Relaxed point defects in Ca3PbTi4O12 (Pm)

Each is one defect in a periodic cell, named by the atoms that it adds and removes. Nearby atoms may have rearranged, and its site needn't be the most stable one. Unless it was free, the lattice is the bulk crystal's, which may come from another functional.

One O vacancy (Ca12O47Pb4Ti16), relaxed in r2SCAN:
79
Lattice="-10.8916 0 -0.0355 -5.448 7.6858 5.481 0 15.3715 0" pbc="T T T"
Ca -10.782 7.576 0.016
Ca -10.878 15.358 -0.018
O -3.021 3.854 0.135
O -8.503 11.527 0.13
Ti -8.219 1.86 0.227
Ti -2.715 1.898 0.205
O -8.423 3.821 0.211
Ti -8.177 5.79 0.228
Ti -2.744 5.805 0.208
O -2.24 7.782 0.19
Ti -8.22 9.587 0.24
Ti -8.205 13.483 0.23
Ti -2.726 13.487 0.215
Pb -10.939 3.852 0.314
Pb -5.509 3.874 0.294
O -7.829 7.681 0.333
Pb -10.974 11.567 0.334
Pb -5.536 11.554 0.277
Ti -2.935 9.551 0.351
O -7.783 15.365 0.405
O -2.344 15.354 0.358
O -9.705 6.03 1.449
O -4.254 6.137 1.411
O -4.326 9.217 1.434
O -9.749 9.252 1.436
O -9.794 13.703 1.361
O -4.288 13.755 1.424
O -4.322 16.892 1.388
O -9.76 16.966 1.427
O -12.492 5.57 1.777
O -7.004 5.554 1.819
O -12.549 9.828 1.816
O -7.061 9.871 1.832
O -12.515 13.127 1.791
O -7.04 13.18 1.82
O -12.545 17.53 1.81
O -7.088 17.527 2.067
Ca -13.65 7.67 2.779
Ca -8.213 7.685 2.784
Ca -13.656 15.332 2.77
Ca -8.198 15.383 2.831
Ti -5.357 17.235 2.806
Ti -10.942 5.784 2.933
Ti -10.925 9.567 2.939
O -10.556 11.507 2.921
Ti -10.932 13.463 2.926
Ti -10.946 17.25 2.936
Ti -5.449 5.796 2.964
O -11.294 7.67 3.045
Ti -5.53 9.6 2.995
O -5.064 11.514 2.975
Ti -5.472 13.452 2.956
O -11.324 15.345 3.009
O -10.614 19.201 2.963
O -5.08 19.188 2.997
Ca -8.276 19.327 3.013
O -5.833 7.703 3.059
Ca -8.189 11.555 3.149
Ca -13.587 11.517 3.218
O -5.863 15.402 3.151
Ca -13.576 19.25 3.158
O -14.781 6.082 4.133
O -9.387 13.738 4.141
O -9.361 6.034 4.164
O -14.801 9.305 4.184
O -9.373 9.3 4.17
O -14.816 13.717 4.168
O -14.929 16.982 4.188
O -9.406 16.959 4.186
O -12.114 9.767 4.545
O -6.674 9.786 4.522
O -6.677 13.234 4.493
O -12.123 13.25 4.488
O -12.172 17.463 4.495
O -12.122 20.94 4.505
O -6.605 21.01 4.538
O -8.298 19.11 5.425
Ca -10.883 23.007 5.431
Ca -10.945 15.328 5.462
